Relaxed structures from a DFT study of aniline adsorbed on Co(0001), with a full layer of H in fcc hollows

They can include metastable forms and reference structures, such as a clean host or a free molecule. Learned potentials proposed many of the starting structures, and made any amorphous part.

A slab (C6Co64H23N, net moment 115.7 μB), relaxed in r2SCAN+rVV10 with the first 32 atoms held:
94
Lattice="9.8533 0 0 -4.9267 8.5332 0 0 0 28" pbc="T T F"
Co 0 1.422 5
Co 2.463 1.422 5
Co 4.927 1.422 5
Co 7.39 1.422 5
Co -1.232 3.555 5
Co 1.232 3.555 5
Co 3.695 3.555 5
Co 6.158 3.555 5
Co -2.463 5.689 5
Co 0 5.689 5
Co 2.463 5.689 5
Co 4.927 5.689 5
Co -3.695 7.822 5
Co -1.232 7.822 5
Co 1.232 7.822 5
Co 3.695 7.822 5
Co 1.232 0.711 7.001
Co 3.695 0.711 7.001
Co 6.158 0.711 7.001
Co 8.622 0.711 7.001
Co 0 2.844 7.001
Co 2.463 2.844 7.001
Co 4.927 2.844 7.001
Co 7.39 2.844 7.001
Co -1.232 4.978 7.001
Co 1.232 4.978 7.001
Co 3.695 4.978 7.001
Co 6.158 4.978 7.001
Co -2.463 7.111 7.001
Co 0 7.111 7.001
Co 2.463 7.111 7.001
Co 4.927 7.111 7.001
Co -0.028 1.436 9.052
Co 2.435 1.439 9.055
Co 4.899 1.437 9.054
Co 7.362 1.438 9.053
Co -1.258 3.571 9.053
Co 1.205 3.572 9.053
Co 3.667 3.573 9.053
Co 6.13 3.571 9.051
Co -2.491 5.705 9.051
Co -0.027 5.705 9.053
Co 2.434 5.706 9.054
Co 4.897 5.706 9.052
Co -3.724 7.837 9.053
Co -1.259 7.838 9.054
Co 1.204 7.838 9.055
Co 3.665 7.838 9.054
Co 1.206 0.719 11.039
Co 3.668 0.726 11.044
Co 6.131 0.723 11.036
Co 8.596 0.722 11.039
Co -0.023 2.857 11.023
Co 2.443 2.863 11.04
Co 4.894 2.857 11.029
Co 7.361 2.862 11.03
Co -1.26 4.992 11.031
Co 1.208 4.993 11.04
Co 3.663 4.993 11.036
Co 6.129 4.995 11.027
Co -2.49 7.132 11.029
Co -0.023 7.129 11.035
Co 2.435 7.127 11.039
Co 4.897 7.131 11.036
H 1.219 2.14 11.948
H 6.127 2.144 11.943
H 8.598 2.141 11.94
H -0.018 4.279 11.943
H 4.899 4.279 11.945
H 7.362 4.283 11.941
H -1.255 6.421 11.942
H 6.134 6.418 11.945
H 2.44 0.013 11.972
H 4.904 0.013 11.97
H 7.368 0.02 11.97
H 9.828 0.018 11.976
H 3.671 2.147 11.973
H 2.437 4.279 11.976
H 1.203 6.409 11.969
H 3.677 6.41 11.964
H -0.236 1.838 14.241
H 0.677 3.245 14.239
H 7.23 1.83 14.598
N -0.15 2.782 14.584
C 7.289 2.913 14.621
C -1.307 3.534 14.594
C -1.248 4.935 14.617
H -0.281 5.427 14.592
H 5.17 3.175 14.692
C 6.132 3.675 14.679
C 6.194 5.065 14.703
C -2.413 5.685 14.675
H 5.287 5.656 14.742
H -2.346 6.767 14.686

A slab (C6Co64H23N, net moment 115.7 μB), relaxed in r2SCAN+rVV10 with the first 32 atoms held:
94
Lattice="9.8533 0 0 -4.9267 8.5332 0 0 0 28" pbc="T T F"
Co 0 1.422 5
Co 2.463 1.422 5
Co 4.927 1.422 5
Co 7.39 1.422 5
Co -1.232 3.555 5
Co 1.232 3.555 5
Co 3.695 3.555 5
Co 6.158 3.555 5
Co -2.463 5.689 5
Co 0 5.689 5
Co 2.463 5.689 5
Co 4.927 5.689 5
Co -3.695 7.822 5
Co -1.232 7.822 5
Co 1.232 7.822 5
Co 3.695 7.822 5
Co 1.232 0.711 7.001
Co 3.695 0.711 7.001
Co 6.158 0.711 7.001
Co 8.622 0.711 7.001
Co 0 2.844 7.001
Co 2.463 2.844 7.001
Co 4.927 2.844 7.001
Co 7.39 2.844 7.001
Co -1.232 4.978 7.001
Co 1.232 4.978 7.001
Co 3.695 4.978 7.001
Co 6.158 4.978 7.001
Co -2.463 7.111 7.001
Co 0 7.111 7.001
Co 2.463 7.111 7.001
Co 4.927 7.111 7.001
Co -0.026 1.437 9.053
Co 2.439 1.437 9.052
Co 4.903 1.437 9.053
Co 7.367 1.438 9.055
Co -1.257 3.568 9.055
Co 1.207 3.568 9.054
Co 3.671 3.569 9.054
Co 6.135 3.569 9.055
Co -2.488 5.702 9.052
Co -0.023 5.701 9.052
Co 2.439 5.703 9.055
Co 4.903 5.703 9.054
Co -3.72 7.836 9.052
Co -1.255 7.835 9.05
Co 1.21 7.837 9.052
Co 3.671 7.838 9.054
Co 1.204 0.727 11.025
Co 3.67 0.728 11.029
Co 6.139 0.728 11.031
Co 8.594 0.724 11.04
Co -0.026 2.863 11.038
Co 2.443 2.861 11.038
Co 4.905 2.857 11.038
Co 7.365 2.859 11.044
Co -1.255 4.987 11.032
Co 1.209 4.988 11.039
Co 3.671 4.992 11.038
Co 6.136 4.99 11.037
Co -2.49 7.124 11.028
Co -0.018 7.122 11.023
Co 2.443 7.125 11.039
Co 4.902 7.122 11.038
H 2.442 0.012 11.934
H 4.909 0.009 11.93
H -1.249 6.412 11.93
H 7.365 0.009 11.97
H 9.83 0.005 11.956
H 6.132 2.143 11.971
H 8.605 2.143 11.97
H 1.215 2.152 11.951
H 3.673 2.153 11.959
H -0.02 4.284 11.971
H 2.443 4.276 11.97
H 4.908 4.277 11.964
H 7.368 4.285 11.971
H 1.22 6.407 11.955
H 3.677 6.413 11.97
H 6.131 6.408 11.957
H 0.454 0.277 14.301
H 1.327 1.708 14.305
C 2.446 0.042 14.649
N 1.268 0.761 14.647
H 5.81 0.498 14.74
C 3.684 0.698 14.674
H 3.712 1.783 14.654
H -1.35 5.373 14.737
C -1.313 6.457 14.726
H -3.451 6.653 14.652
C -2.499 7.173 14.672
C -0.064 8.504 14.728
H 0.838 6.548 14.791
C -0.085 7.112 14.752

A slab (C6Co64H23N, net moment 115.7 μB), relaxed in r2SCAN+rVV10 with the first 32 atoms held:
94
Lattice="9.8533 0 0 -4.9267 8.5332 0 0 0 28" pbc="T T F"
Co 0 1.422 5
Co 2.463 1.422 5
Co 4.927 1.422 5
Co 7.39 1.422 5
Co -1.232 3.555 5
Co 1.232 3.555 5
Co 3.695 3.555 5
Co 6.158 3.555 5
Co -2.463 5.689 5
Co 0 5.689 5
Co 2.463 5.689 5
Co 4.927 5.689 5
Co -3.695 7.822 5
Co -1.232 7.822 5
Co 1.232 7.822 5
Co 3.695 7.822 5
Co 1.232 0.711 7.001
Co 3.695 0.711 7.001
Co 6.158 0.711 7.001
Co 8.622 0.711 7.001
Co 0 2.844 7.001
Co 2.463 2.844 7.001
Co 4.927 2.844 7.001
Co 7.39 2.844 7.001
Co -1.232 4.978 7.001
Co 1.232 4.978 7.001
Co 3.695 4.978 7.001
Co 6.158 4.978 7.001
Co -2.463 7.111 7.001
Co 0 7.111 7.001
Co 2.463 7.111 7.001
Co 4.927 7.111 7.001
Co -2.49 5.702 9.049
Co -3.724 7.838 9.05
Co -1.257 7.838 9.05
Co -0.029 1.438 9.053
Co 2.436 1.438 9.053
Co 4.9 1.438 9.053
Co 7.362 1.437 9.055
Co -1.26 3.569 9.053
Co 1.203 3.57 9.055
Co 3.668 3.57 9.055
Co 6.131 3.57 9.053
Co -0.027 5.703 9.053
Co 2.437 5.703 9.057
Co 4.899 5.703 9.055
Co 1.206 7.837 9.054
Co 3.667 7.838 9.054
Co 1.208 0.727 11.026
Co 3.668 0.727 11.029
Co 6.135 0.726 11.036
Co 8.592 0.727 11.037
Co -0.028 2.861 11.043
Co 2.439 2.861 11.032
Co 4.903 2.86 11.043
Co 7.365 2.853 11.034
Co -1.251 4.989 11.03
Co 1.204 4.991 11.042
Co 3.673 4.991 11.043
Co 6.128 4.99 11.032
Co -2.488 7.127 11.021
Co -0.022 7.121 11.027
Co 2.438 7.126 11.043
Co 4.897 7.122 11.028
H 2.443 0.007 11.94
H 4.906 0.011 11.944
H 9.825 0.013 11.94
H 7.371 4.284 11.946
H -1.258 6.406 11.942
H 6.137 6.413 11.938
H 7.368 0.012 11.97
H 3.674 2.149 11.956
H 6.132 2.144 11.971
H 8.603 2.143 11.972
H 1.208 2.15 11.952
H -0.025 4.28 11.977
H 2.441 4.28 11.966
H 4.906 4.277 11.977
H 1.211 6.412 11.967
H 3.672 6.413 11.968
H -2.16 4.862 14.333
H 6.044 5.131 14.289
H 5.068 7.317 14.627
C 3.755 0.141 14.742
C 1.389 0.532 14.707
C 2.687 1.033 14.748
H 0.543 1.21 14.704
N -2.922 5.433 14.662
H -0.552 6.617 14.686
C -2.697 6.797 14.654
C -1.391 7.306 14.692
C -3.77 7.699 14.66
H 4.773 0.513 14.767
H 2.862 2.102 14.781

A slab (C6Co64H23N, net moment 115.7 μB), relaxed in r2SCAN+rVV10 with the first 32 atoms held:
94
Lattice="9.8533 0 0 -4.9267 8.5332 0 0 0 28" pbc="T T F"
Co 0 1.422 5
Co 2.463 1.422 5
Co 4.927 1.422 5
Co 7.39 1.422 5
Co -1.232 3.555 5
Co 1.232 3.555 5
Co 3.695 3.555 5
Co 6.158 3.555 5
Co -2.463 5.689 5
Co 0 5.689 5
Co 2.463 5.689 5
Co 4.927 5.689 5
Co -3.695 7.822 5
Co -1.232 7.822 5
Co 1.232 7.822 5
Co 3.695 7.822 5
Co 1.232 0.711 7.001
Co 3.695 0.711 7.001
Co 6.158 0.711 7.001
Co 8.622 0.711 7.001
Co 0 2.844 7.001
Co 2.463 2.844 7.001
Co 4.927 2.844 7.001
Co 7.39 2.844 7.001
Co -1.232 4.978 7.001
Co 1.232 4.978 7.001
Co 3.695 4.978 7.001
Co 6.158 4.978 7.001
Co -2.463 7.111 7.001
Co 0 7.111 7.001
Co 2.463 7.111 7.001
Co 4.927 7.111 7.001
Co 2.441 1.437 9.05
Co -3.719 7.834 9.05
Co -0.025 1.437 9.05
Co 4.904 1.437 9.053
Co 7.366 1.437 9.054
Co -1.257 3.569 9.054
Co 1.207 3.57 9.055
Co 3.672 3.57 9.054
Co 6.134 3.57 9.054
Co -2.487 5.701 9.052
Co -0.024 5.702 9.055
Co 2.439 5.703 9.057
Co 4.903 5.702 9.054
Co -1.254 7.835 9.052
Co 1.208 7.837 9.055
Co 3.67 7.836 9.055
Co 1.21 0.724 11.022
Co 3.673 0.723 11.027
Co 6.138 0.726 11.041
Co 8.595 0.722 11.034
Co -0.023 2.862 11.034
Co 2.439 2.862 11.03
Co 4.906 2.86 11.037
Co 7.361 2.861 11.035
Co -1.254 4.988 11.04
Co 1.207 4.991 11.044
Co 3.674 4.99 11.042
Co 6.135 4.988 11.037
Co -2.484 7.125 11.026
Co -0.018 7.122 11.033
Co 2.44 7.126 11.044
Co 4.899 7.123 11.03
H 2.441 0.013 11.938
H 9.832 0.015 11.941
H 1.208 2.145 11.944
H 3.676 2.15 11.944
H 6.135 6.407 11.942
H 4.912 0.01 11.951
H 7.372 0.014 11.975
H 6.133 2.143 11.971
H 8.604 2.144 11.951
H -0.021 4.274 11.975
H 2.445 4.279 11.967
H 4.908 4.278 11.972
H 7.369 4.284 11.971
H -1.247 6.408 11.951
H 1.214 6.411 11.971
H 3.675 6.41 11.968
H 8.878 0.951 14.319
H -0.157 2.411 14.319
C 1.026 0.788 14.648
H 2.227 2.575 14.646
H 5.055 7.365 14.648
C 3.446 0.806 14.697
H 4.373 1.369 14.702
N -0.18 1.464 14.669
C 2.24 1.489 14.663
H -2.65 6.163 14.704
C -2.654 7.248 14.698
H -0.506 7.418 14.736
C -3.866 7.92 14.664
C -1.451 7.948 14.714

A slab (C6Co64H23N, net moment 98.6 μB), relaxed in rev-vdW-DF2 with the first 32 atoms held:
94
Lattice="9.8918 0 0 -4.9459 8.5665 0 0 0 28.1092" pbc="T T F"
Co 0 1.428 5.019
Co 2.473 1.428 5.019
Co 4.946 1.428 5.019
Co 7.419 1.428 5.019
Co -1.237 3.569 5.019
Co 1.237 3.569 5.019
Co 3.709 3.569 5.019
Co 6.182 3.569 5.019
Co -2.473 5.711 5.019
Co 0 5.711 5.019
Co 2.473 5.711 5.019
Co 4.946 5.711 5.019
Co -3.709 7.853 5.019
Co -1.237 7.853 5.019
Co 1.237 7.853 5.019
Co 3.709 7.853 5.019
Co 1.237 0.714 7.028
Co 3.709 0.714 7.028
Co 6.182 0.714 7.028
Co 8.656 0.714 7.028
Co 0 2.855 7.028
Co 2.473 2.855 7.028
Co 4.946 2.855 7.028
Co 7.419 2.855 7.028
Co -1.237 4.997 7.028
Co 1.237 4.997 7.028
Co 3.709 4.997 7.028
Co 6.182 4.997 7.028
Co -2.473 7.139 7.028
Co 0 7.139 7.028
Co 2.473 7.139 7.028
Co 4.946 7.139 7.028
Co -0.001 1.427 9.047
Co 2.471 1.428 9.049
Co 4.944 1.428 9.048
Co 7.418 1.427 9.048
Co -1.237 3.57 9.048
Co 1.236 3.571 9.046
Co 3.708 3.571 9.046
Co 6.181 3.57 9.047
Co -2.474 5.712 9.047
Co -0.001 5.712 9.048
Co 2.471 5.712 9.048
Co 4.944 5.712 9.047
Co -3.712 7.853 9.046
Co -1.237 7.853 9.048
Co 1.235 7.853 9.048
Co 3.707 7.853 9.047
Co 1.235 0.712 11.031
Co 3.708 0.715 11.033
Co 6.179 0.714 11.028
Co 8.654 0.714 11.03
Co 0 2.855 11.023
Co 2.474 2.857 11.03
Co 4.942 2.856 11.025
Co 7.415 2.858 11.028
Co -1.242 4.999 11.029
Co 1.235 4.999 11.031
Co 3.706 4.998 11.029
Co 6.179 4.998 11.026
Co -2.476 7.142 11.025
Co -0.002 7.14 11.03
Co 2.471 7.14 11.032
Co 4.944 7.14 11.029
H 1.238 2.14 11.944
H 6.172 2.141 11.942
H 8.652 2.14 11.94
H -0.003 4.288 11.94
H 4.939 4.284 11.946
H 7.411 4.286 11.945
H -1.244 6.434 11.945
H 6.178 6.43 11.945
H 2.466 0.001 11.956
H 4.942 0.002 11.956
H 7.414 0.008 11.955
H 9.886 0.004 11.957
H 3.705 2.146 11.956
H 2.466 4.286 11.956
H 1.228 6.424 11.956
H 3.708 6.426 11.955
H 0.027 2.07 14.274
H 0.737 3.608 14.281
H 7.544 1.72 14.618
C 7.446 2.808 14.648
N -0.03 3.027 14.611
C -1.286 3.608 14.626
H -0.541 5.641 14.633
H 5.3 2.757 14.722
C 6.186 3.396 14.712
C 6.046 4.786 14.745
C -1.432 5.008 14.656
C -2.698 5.583 14.718
H -2.789 6.671 14.734
H 5.056 5.242 14.787

A slab (C6Co64H23N, net moment 100.5 μB), relaxed in vdW-DF2 with the first 32 atoms held:
94
Lattice="10.2031 0 0 -5.1016 8.8362 0 0 0 28.994" pbc="T T F"
Co 0 1.472 5.178
Co 2.55 1.472 5.178
Co 5.102 1.472 5.178
Co 7.652 1.472 5.178
Co -1.276 3.681 5.178
Co 1.276 3.681 5.178
Co 3.826 3.681 5.178
Co 6.377 3.681 5.178
Co -2.55 5.891 5.178
Co 0 5.891 5.178
Co 2.55 5.891 5.178
Co 5.102 5.891 5.178
Co -3.826 8.1 5.178
Co -1.276 8.1 5.178
Co 1.276 8.1 5.178
Co 3.826 8.1 5.178
Co 1.276 0.736 7.25
Co 3.826 0.736 7.25
Co 6.377 0.736 7.25
Co 8.928 0.736 7.25
Co 0 2.945 7.25
Co 2.55 2.945 7.25
Co 5.102 2.945 7.25
Co 7.652 2.945 7.25
Co -1.276 5.155 7.25
Co 1.276 5.155 7.25
Co 3.826 5.155 7.25
Co 6.377 5.155 7.25
Co -2.55 7.363 7.25
Co 0 7.363 7.25
Co 2.55 7.363 7.25
Co 5.102 7.363 7.25
Co -0.003 1.473 9.332
Co 2.548 1.474 9.335
Co 5.098 1.474 9.333
Co 7.65 1.473 9.332
Co -1.277 3.683 9.331
Co 1.274 3.684 9.332
Co 3.822 3.684 9.332
Co 6.374 3.683 9.33
Co -2.554 5.894 9.33
Co -0.002 5.893 9.332
Co 2.548 5.893 9.333
Co 5.097 5.894 9.332
Co -3.83 8.102 9.333
Co -1.278 8.102 9.334
Co 1.273 8.101 9.333
Co 3.822 8.101 9.333
Co 1.271 0.737 11.383
Co 3.822 0.739 11.383
Co 6.371 0.738 11.378
Co 8.924 0.738 11.381
Co -0.003 2.947 11.373
Co 2.549 2.949 11.382
Co 5.095 2.948 11.375
Co 7.647 2.948 11.373
Co -1.282 5.159 11.372
Co 1.272 5.159 11.381
Co 3.82 5.157 11.38
Co 6.37 5.158 11.37
Co -2.556 7.369 11.376
Co -0.005 7.367 11.382
Co 2.546 7.367 11.383
Co 5.097 7.367 11.38
H 2.542 0.004 12.277
H 5.094 0.005 12.277
H 7.644 0.009 12.276
H 10.194 0.006 12.278
H 1.269 2.213 12.271
H 3.819 2.215 12.276
H 6.366 2.212 12.259
H 8.923 2.212 12.262
H -0.008 4.425 12.26
H 2.54 4.423 12.278
H 5.093 4.423 12.264
H 7.643 4.423 12.253
H -1.286 6.634 12.266
H 1.264 6.629 12.278
H 3.821 6.631 12.275
H 6.369 6.634 12.264
H 0.05 2.487 14.808
H 0.562 4.085 14.818
H 7.926 1.849 15.152
H 5.574 2.604 15.242
C 7.697 2.91 15.178
C 6.37 3.339 15.233
N -0.118 3.42 15.162
C -1.452 3.848 15.16
C -1.767 5.223 15.191
C -3.099 5.641 15.244
H -0.967 5.955 15.174
C 6.061 4.706 15.265
H 5.031 5.036 15.302
H -3.321 6.701 15.26
